Relaxed structures: Pm-3m SrTiO3(100) on P4/nmm SnO(001)

1 cell of SrTiO3(100) on 1 of SnO(001), with [001] along [100]; the film is strained by −2.7% and −2.7% in the plane and +1.9% along its normal. The learned potential PET-MAD placed the film on the substrate, for up to three pairs of terminations. DFT then relaxed up to 6 Å on each side of the interface, with the rest of the substrate held and the rest of the film rigid, and the same atoms of each slab alone.

The strained slab of Pm-3m SrTiO3(100) alone (15 O, 5 Sr and 5 Ti atoms), relaxed in r2SCAN+rVV10:
25
Lattice="3.7972 0 0 0 3.7972 0 0 0 32" pbc="T T F"
O 3.785 0.02 7.087
O 1.887 1.919 7.085
Ti 1.887 0.02 7.178
O 1.886 0.021 9.05
Sr 3.786 1.919 8.952
Ti 1.89 0.022 11.05
O 3.781 0.021 11.039
O 1.879 1.92 11.039
O 1.884 0.021 13.012
Sr 3.783 1.92 13.012
Ti 1.884 0.021 15.001
O 3.783 0.021 15.001
O 1.884 1.92 15.001
O 1.884 0.021 16.99
Sr 3.783 1.92 16.99
Ti 1.884 0.021 18.979
O 3.783 0.021 18.979
O 1.884 1.92 18.979
O 1.884 0.02 20.949
Sr 3.785 1.92 20.918
O 3.783 0.019 22.945
O 1.884 1.918 22.946
Ti 1.885 0.021 22.985
Sr 3.785 1.921 24.757
O 1.884 0.019 24.927

The interface (25 O, 10 Sn, 5 Sr and 5 Ti atoms), relaxed in r2SCAN+rVV10:
45
Lattice="3.7972 0 0 0 3.7972 0 0 0 56" pbc="T T F"
Sn 3.792 1.901 6.519
O 3.792 0.004 7.681
O 1.893 1.902 7.681
Sn 1.894 0.003 8.833
Sn 0 1.899 11.424
O 0 0 12.576
O 1.899 1.899 12.576
Sn 1.899 0 13.728
Sn 0 1.899 16.195
O 0 0 17.347
O 1.899 1.899 17.347
Sn 1.899 0 18.499
Sn 0 1.899 20.966
O 0 0 22.118
O 1.899 1.899 22.118
Sn 1.899 0 23.269
Sn 3.794 1.895 25.831
O 1.895 1.894 26.992
O 3.795 3.794 26.992
Sn 1.896 3.793 28.136
O 3.757 1.869 31.591
Sr 1.859 3.767 31.757
Ti 3.758 1.868 33.534
O 1.859 1.869 33.582
O 3.757 3.767 33.582
O 3.757 1.868 35.574
Sr 1.859 3.767 35.593
O 1.859 1.868 37.545
Ti 3.757 1.868 37.545
O 3.757 3.767 37.545
O 3.757 1.868 39.533
Sr 1.859 3.767 39.533
O 1.859 1.868 41.522
Ti 3.757 1.868 41.522
O 3.757 3.767 41.522
O 3.757 1.868 43.511
Sr 1.859 3.767 43.511
O 1.863 1.872 45.489
Ti 3.75 1.865 45.468
O 3.767 3.768 45.489
O 3.76 1.868 47.467
Sr 1.857 3.766 47.555
Ti 3.752 1.869 49.335
O 1.867 1.867 49.447
O 3.768 3.765 49.451

The strained slab of Pm-3m SrTiO3(100) alone (15 O, 5 Sr and 5 Ti atoms), relaxed in r2SCAN+rVV10:
25
Lattice="3.7972 0 0 0 3.7972 0 0 0 32" pbc="T T F"
O 3.753 1.868 7.066
Sr 1.854 3.767 7.239
Ti 3.753 1.868 9.013
O 1.855 1.868 9.052
O 3.754 3.766 9.052
O 3.753 1.868 11.043
Sr 1.855 3.766 11.075
O 1.855 1.868 13.02
Ti 3.753 1.868 13.02
O 3.753 3.767 13.02
O 3.753 1.868 15.009
Sr 1.855 3.767 15.009
O 1.855 1.868 16.998
Ti 3.753 1.868 16.998
O 3.753 3.767 16.998
O 3.753 1.868 18.987
Sr 1.855 3.767 18.987
Ti 3.746 1.865 20.943
O 1.859 1.872 20.964
O 3.763 3.768 20.964
O 3.756 1.868 22.942
Sr 1.853 3.765 23.03
Ti 3.748 1.869 24.811
O 1.863 1.866 24.922
O 3.764 3.765 24.926
